Relaxed point defects in ZnMg3Te4 (I-42m)

Each is one defect in a periodic cell, named by the atoms that it adds and removes. Nearby atoms may have rearranged, and its site needn't be the most stable one. Unless it was free, the lattice is the bulk crystal's, which may come from another functional.

Sb in place of one Te atom (Mg18SbTe23Zn6, charge +1), relaxed in r2SCAN+rVV10:
48
Lattice="3.1778 -9.5334 -6.3437 3.1778 9.5334 -6.3437 9.5334 -3.1778 6.3437" pbc="T T T"
Mg 6.368 -3.283 -9.484
Mg 9.599 -0.1 -9.346
Te 5.536 1.419 -8.756
Te 4.652 -4.726 -7.823
Te 8.089 -1.863 -7.848
Mg 6.553 -0.03 -6.496
Zn 9.575 -3.359 -6.293
Mg 12.713 -0.011 -6.338
Mg 6.133 -6.301 -6.079
Te 14.329 -5.033 -4.934
Te 11.068 -1.693 -4.851
Te 4.744 -1.477 -4.908
Te 7.962 1.678 -4.825
Te 4.76 4.639 -4.818
Te 7.959 -4.721 -4.696
Sb 4.432 -8.338 -4.493
Mg 3.461 -5.797 -3.458
Mg 12.86 -3.251 -3.448
Mg 9.497 -0.05 -3.276
Mg 6.387 -2.988 -3.205
Mg 9.486 6.305 -3.153
Mg 9.573 -6.308 -3.094
Mg 3.211 0.039 -3.143
Mg 6.243 3.041 -3.076
Te 11.215 1.462 -1.689
Te 11.255 -4.62 -1.624
Te 1.541 -1.509 -1.555
Te 7.864 4.694 -1.564
Te 11.116 -11.268 -1.485
Te 7.905 -7.854 -1.485
Te 4.937 -4.65 -1.505
Te 7.849 -1.381 -1.512
Te 4.626 1.579 -1.32
Zn 12.711 -6.18 -0.095
Mg 9.483 -3.114 -0.072
Mg 9.446 2.968 -0.106
Zn 6.367 -6.326 0.023
Mg 3.152 -3.138 -0.004
Zn 12.62 6.22 0.035
Zn 6.267 0.034 0.095
Zn 12.317 0.348 0.337
Te 11.14 -7.707 1.395
Te 7.894 -4.768 1.518
Te 4.792 -1.563 1.585
Te 11.113 -1.542 1.586
Te 7.845 1.501 1.617
Mg 9.55 -6.273 3.142
Mg 9.447 -0.048 3.273

Sb in place of one Te atom (Mg18SbTe23Zn6, charge +3), loosely relaxed in r2SCAN+rVV10:
48
Lattice="3.1778 -9.5334 -6.3437 3.1778 9.5334 -6.3437 9.5334 -3.1778 6.3437" pbc="T T T"
Sb 6.847 0.217 -10.733
Mg 6.419 -3.505 -9.269
Mg 9.492 -0.327 -9.303
Mg 5.961 3.789 -9.193
Te 5.333 1.229 -8.489
Te 4.648 -4.938 -7.686
Te 8.072 -1.987 -7.665
Mg 6.84 -6.025 -6.511
Mg 12.537 0.14 -6.369
Zn 3.255 -3.121 -6.327
Mg 6.555 -0.149 -6.284
Zn 9.715 -3.349 -6.151
Te 11.202 -1.684 -4.79
Te 4.702 -1.57 -4.799
Te 8.087 1.616 -4.832
Te 4.84 4.714 -4.799
Te 14.449 -5.05 -4.615
Te 8.109 -4.697 -4.555
Mg 12.664 -3.371 -3.23
Mg 6.338 -3.071 -3.154
Mg 9.587 -0.076 -3.218
Mg 6.475 3.113 -3.19
Mg 9.611 -6.489 -3.105
Mg 3.209 0.07 -3.145
Te 10.851 -10.887 -1.851
Te 11.388 1.461 -1.715
Te 7.685 -7.857 -1.639
Te 7.961 4.82 -1.573
Te 11.198 -4.869 -1.501
Te 4.781 -4.629 -1.462
Te 7.912 -1.465 -1.54
Te 1.398 -1.303 -1.524
Te 4.902 1.547 -1.543
Zn 12.481 -12.195 -0.492
Mg 9.684 3.124 -0.308
Mg 9.514 -3.171 -0.081
Zn 6.297 -6.302 -0.029
Mg 3.09 -2.946 0.004
Zn 6.502 0.113 0.011
Zn 12.445 0.36 0.345
Te 11.085 -7.754 1.432
Te 8.065 1.688 1.449
Te 7.823 -4.745 1.457
Te 11.213 -1.565 1.483
Te 4.775 -1.337 1.451
Mg 6.19 -3.151 2.98
Mg 9.574 0.033 3.044
Mg 9.523 -6.147 3.078

Sb in place of one Te atom (Mg18SbTe23Zn6, charge +2, atomic moments summing to 0.5 μB), loosely relaxed in r2SCAN+rVV10:
48
Lattice="3.1778 -9.5334 -6.3437 3.1778 9.5334 -6.3437 9.5334 -3.1778 6.3437" pbc="T T T"
Mg 6.359 -3.328 -9.488
Mg 9.68 -0.12 -9.309
Te 5.497 1.414 -8.772
Te 8.064 -1.831 -7.893
Te 4.65 -4.738 -7.794
Mg 6.548 -0.025 -6.47
Zn 9.602 -3.327 -6.33
Mg 12.702 0.002 -6.344
Mg 6.324 6.373 -6.328
Mg 6.261 -6.258 -6.133
Te 14.281 -5.083 -4.907
Te 11.061 -1.671 -4.869
Te 4.74 -1.463 -4.901
Te 7.97 1.684 -4.833
Te 4.756 4.622 -4.82
Te 7.989 -4.66 -4.706
Sb 4.291 -8.33 -4.543
Mg 12.811 -3.269 -3.463
Mg 3.378 -5.732 -3.332
Mg 9.494 -0.046 -3.273
Mg 6.384 -2.963 -3.205
Mg 3.2 0.054 -3.15
Mg 9.596 -6.276 -3.111
Mg 6.253 3.037 -3.086
Mg 9.508 6.301 -3.129
Te 11.221 1.455 -1.697
Te 11.262 -4.621 -1.608
Te 1.562 -1.544 -1.568
Te 7.867 4.697 -1.572
Te 7.901 -7.811 -1.509
Te 4.963 -4.627 -1.481
Te 7.858 -1.38 -1.511
Te 11.157 -11.269 -1.436
Te 4.656 1.555 -1.333
Zn 12.729 -6.168 -0.078
Mg 9.487 -3.107 -0.073
Mg 9.422 2.928 -0.126
Zn 6.366 -6.314 0.043
Zn 12.578 6.048 0.001
Zn 6.297 0.03 0.093
Zn 12.308 0.345 0.335
Te 11.142 -7.708 1.379
Te 7.899 -4.756 1.519
Te 4.794 -1.553 1.579
Te 11.107 -1.539 1.585
Te 7.841 1.493 1.638
Mg 9.536 -6.282 3.135
Mg 9.465 -0.051 3.276

Sb in place of one Te atom (Mg48SbTe63Zn16, charge -1), relaxed in r2SCAN+rVV10:
128
Lattice="0 -12.7112 -12.6873 -12.7112 0 -12.6873 12.7112 0 -12.6873" pbc="T T T"
Te -1.659 -11.05 -33.249
Mg 0.007 -12.707 -31.751
Zn -3.177 -9.543 -31.721
Te -4.712 -11.065 -30.177
Te 1.646 -11.066 -30.183
Te -1.651 -8.001 -30.176
Mg 3.177 -12.709 -28.553
Mg 0.002 -9.534 -28.554
Te -7.876 -11.172 -26.929
Te -1.531 -11.179 -26.914
Te 4.825 -11.179 -26.915
Te -4.824 -7.884 -26.914
Te 1.531 -7.886 -26.915
Te -1.533 -4.824 -26.916
Zn -6.377 -12.709 -25.381
Zn 6.363 -12.707 -25.373
Mg -3.184 -9.534 -25.373
Mg 3.18 -9.53 -25.377
Zn -6.358 -6.359 -25.365
Zn 0.002 -6.348 -25.374
Mg -3.175 -3.172 -25.365
Zn -12.619 -12.603 -25.283
Mg -9.579 -9.58 -25.333
Te -1.542 -1.532 -23.858
Sb -11.158 -11.154 -23.797
Te -4.828 -11.18 -23.837
Te 1.533 -11.178 -23.836
Te 7.893 -11.176 -23.837
Te -7.878 -7.882 -23.847
Te -1.532 -7.886 -23.836
Te 4.822 -7.885 -23.834
Te -4.823 -4.823 -23.834
Te 1.529 -4.814 -23.839
Mg -9.562 -12.673 -22.24
Mg -3.183 -12.708 -22.206
Mg -12.677 -9.561 -22.235
Mg -6.376 -9.537 -22.203
Mg -0.001 -9.53 -22.202
Mg 6.363 -9.532 -22.207
Mg -9.533 -6.383 -22.203
Mg -3.178 -6.35 -22.199
Mg 3.174 -6.343 -22.208
Mg -6.352 -3.178 -22.199
Mg -0.008 -3.142 -22.215
Mg -3.152 -0.003 -22.21
Te -1.644 -11.066 -20.571
Te 4.712 -11.063 -20.572
Te -4.71 -8.003 -20.574
Te 1.648 -7.998 -20.573
Te 8.002 -7.999 -20.568
Te -8.003 -4.711 -20.574
Te -1.642 -4.703 -20.573
Te 4.713 -4.709 -20.57
Te 1.664 -1.658 -20.566
Te -4.708 -1.642 -20.57
Te -7.988 -11.072 -20.55
Te -11.072 -7.988 -20.548
Mg -6.353 -12.707 -19.023
Mg 0.003 -12.708 -19.021
Zn -9.53 -9.532 -19.045
Zn -3.177 -9.529 -19.032
Zn 3.175 -9.535 -19.03
Mg -12.708 -6.353 -19.024
Mg -6.356 -6.357 -19.032
Mg 6.356 -6.355 -19.034
Mg -0.001 -6.349 -19.031
Zn -9.529 -3.179 -19.032
Zn -3.177 -3.177 -19.034
Zn 3.171 -3.176 -19.035
Mg -6.355 -0.002 -19.028
Te -4.707 -11.06 -17.492
Te 1.648 -11.061 -17.487
Te -8 -7.999 -17.488
Te -1.644 -8 -17.495
Te 4.711 -8 -17.497
Te -11.063 -4.705 -17.492
Te -4.71 -4.709 -17.493
Te 1.648 -4.711 -17.491
Te 8.002 -4.709 -17.493
Te 4.711 -1.65 -17.489
Te -8.005 -1.644 -17.492
Te -1.64 -1.641 -17.5
Mg -3.173 -12.698 -15.854
Mg -6.35 -9.527 -15.859
Mg 6.355 -9.537 -15.86
Mg -3.176 -6.356 -15.859
Mg 3.175 -6.355 -15.859
Mg 9.533 -6.355 -15.857
Mg -9.53 -6.349 -15.86
Mg -12.704 -3.17 -15.855
Mg -6.358 -3.175 -15.86
Mg -0.002 -3.178 -15.865
Mg 6.356 -3.177 -15.856
Mg -3.178 -0.004 -15.865
Mg -0.007 -9.534 -15.836
Mg -9.541 -0.006 -15.834
Te -1.537 -11.191 -14.235
Te -4.821 -7.886 -14.222
Te 1.54 -7.874 -14.24
Te -7.889 -4.819 -14.223
Te -1.529 -4.822 -14.228
Te 4.829 -4.824 -14.226
Te -11.204 -1.529 -14.233
Te -4.822 -1.53 -14.228
Te 1.534 -1.533 -14.226
Te 7.885 -1.53 -14.229
Mg -3.146 -9.535 -12.692
Zn -6.356 -6.353 -12.693
Zn 0.003 -6.376 -12.692
Mg -3.178 -3.179 -12.693
Mg 3.179 -3.185 -12.684
Mg -9.544 -3.143 -12.698
Zn 0.001 -0.001 -12.69
Te -4.824 -4.823 -11.152
Te -1.542 -7.867 -11.14
Te 1.535 -4.83 -11.147
Te -7.872 -1.541 -11.145
Te -1.53 -1.532 -11.147
Te 4.825 -1.531 -11.148
Mg -3.179 -6.351 -9.52
Mg -6.355 -3.175 -9.524
Mg 0.005 -3.185 -9.518
Mg 3.18 0 -9.514
Te -1.646 -4.706 -7.88
Te -4.708 -1.645 -7.882
Te 1.645 -1.644 -7.883
Zn -3.176 -3.175 -6.346
Te -1.65 -1.646 -4.806

Sb in place of one Te atom (Mg48SbTe63Zn16, atomic moments summing to 0.4 μB), relaxed in r2SCAN+rVV10:
128
Lattice="0 -12.7112 -12.6873 -12.7112 0 -12.6873 12.7112 0 -12.6873" pbc="T T T"
Mg 3.119 -12.62 -34.784
Mg 0.064 -9.617 -34.769
Te -1.668 -11.103 -33.231
Te -4.708 -11.067 -30.191
Te 1.648 -11.06 -30.179
Te -1.649 -8.004 -30.188
Mg -0.003 -9.53 -28.546
Te -7.858 -11.185 -26.976
Te -1.533 -11.18 -26.915
Te 4.824 -11.179 -26.913
Te -4.826 -7.884 -26.922
Te 1.529 -7.883 -26.911
Te -1.539 -4.828 -26.926
Zn -6.369 -12.693 -25.385
Mg -3.18 -9.53 -25.38
Mg 3.178 -9.531 -25.376
Zn -0.006 -6.351 -25.379
Sb -11.18 -11.143 -23.997
Te -1.553 -1.539 -23.864
Te -4.826 -11.176 -23.842
Te 1.532 -11.178 -23.839
Te 7.889 -11.179 -23.842
Te -7.873 -7.875 -23.845
Te -1.536 -7.885 -23.841
Te 4.82 -7.884 -23.838
Te -4.823 -4.821 -23.844
Te 1.523 -4.814 -23.844
Mg -3.177 -12.705 -22.213
Mg -6.348 -9.515 -22.215
Mg -0.003 -9.531 -22.208
Mg 6.353 -9.537 -22.212
Mg -9.522 -6.36 -22.212
Mg 3.166 -6.35 -22.215
Mg -3.177 -6.347 -22.209
Mg -0.026 -3.163 -22.229
Te -1.65 -11.061 -20.572
Te 4.708 -11.065 -20.574
Te -4.704 -7.995 -20.571
Te 1.644 -8 -20.576
Te 8.013 -8.005 -20.59
Te -8.001 -4.711 -20.571
Te -1.647 -4.701 -20.573
Te 4.702 -4.694 -20.594
Te -4.714 -1.649 -20.571
Te 1.615 -1.646 -20.562
Te -7.985 -11.02 -20.538
Te -11.036 -7.991 -20.541
Mg 6.361 -6.345 -19.065
Zn -9.514 -9.506 -18.99
Zn -3.178 -9.531 -19.034
Zn 3.175 -9.534 -19.04
Zn 9.528 -9.532 -19.036
Mg -0.003 -6.353 -19.041
Mg -6.349 -6.349 -19.028
Mg 12.705 -6.35 -19.028
Zn -3.181 -3.178 -19.034
Zn 3.177 -3.176 -19.042
Mg -0.013 -0.012 -18.997
Te -4.715 -11.061 -17.501
Te 1.644 -11.064 -17.503
Te -7.982 -7.979 -17.459
Te -1.645 -7.998 -17.501
Te 4.717 -7.99 -17.521
Te -11.068 -4.709 -17.498
Te -4.707 -4.706 -17.486
Te 1.643 -4.704 -17.506
Te 8.003 -4.704 -17.516
Te -1.658 -1.662 -17.471
Te -8.004 -1.647 -17.5
Te 4.705 -1.644 -17.502
Mg -0.005 -9.538 -15.87
Mg 6.368 -9.518 -15.891
Mg -3.176 -6.359 -15.858
Mg 9.526 -6.354 -15.872
Mg 3.188 -6.345 -15.884
Mg -6.362 -3.174 -15.859
Mg 6.351 -3.184 -15.874
Mg -3.191 0 -15.852
Mg 3.178 0 -15.858
Mg 9.518 -0.015 -15.885
Mg -6.341 -9.531 -15.845
Mg -9.537 -6.338 -15.846
Mg 0 -3.19 -15.849
Te -1.556 -11.187 -14.274
Te 1.542 -7.881 -14.265
Te -11.211 -1.53 -14.256
Te -4.81 -7.883 -14.206
Te -7.891 -4.805 -14.208
Te -1.531 -4.841 -14.209
Te 4.826 -4.827 -14.233
Te -4.835 -1.536 -14.209
Te 1.532 -1.533 -14.224
Te 7.875 -1.537 -14.24
Mg 3.246 -9.509 -12.757
Zn -0.013 -12.679 -12.694
Mg -3.156 -9.552 -12.692
Zn -6.357 -6.352 -12.686
Zn 0.023 -6.378 -12.698
Zn 6.361 -6.353 -12.694
Mg -3.178 -3.182 -12.685
Mg 3.181 -3.183 -12.689
Mg 9.524 -3.182 -12.701
Mg -9.565 -3.148 -12.7
Zn 0.001 0.001 -12.69
Zn 6.358 -0.001 -12.692
Te 1.536 -4.831 -11.154
Te -1.531 -1.532 -11.153
Te 4.825 -1.532 -11.154
Te -1.437 -7.975 -11.139
Te -4.826 -4.824 -11.143
Te -7.978 -1.435 -11.146
Mg -3.141 -6.395 -9.556
Mg -6.399 -3.136 -9.56
Mg 0.006 -3.179 -9.525
Mg 6.355 -3.18 -9.521
Mg 3.177 -0.001 -9.521
Mg 9.53 -0.02 -9.535
Te -1.643 -4.724 -7.909
Te -4.725 -1.641 -7.912
Te 1.648 -1.649 -7.885
Zn -3.182 -3.181 -6.391
Mg 0 0.001 -6.351
Zn 3.179 -3.18 -6.348
Mg -6.349 -0.005 -6.343
Mg 6.352 -0.002 -6.348
Te -1.661 -1.657 -4.839
Mg -0.018 -3.181 -3.192
Mg 3.162 -0.007 -3.182
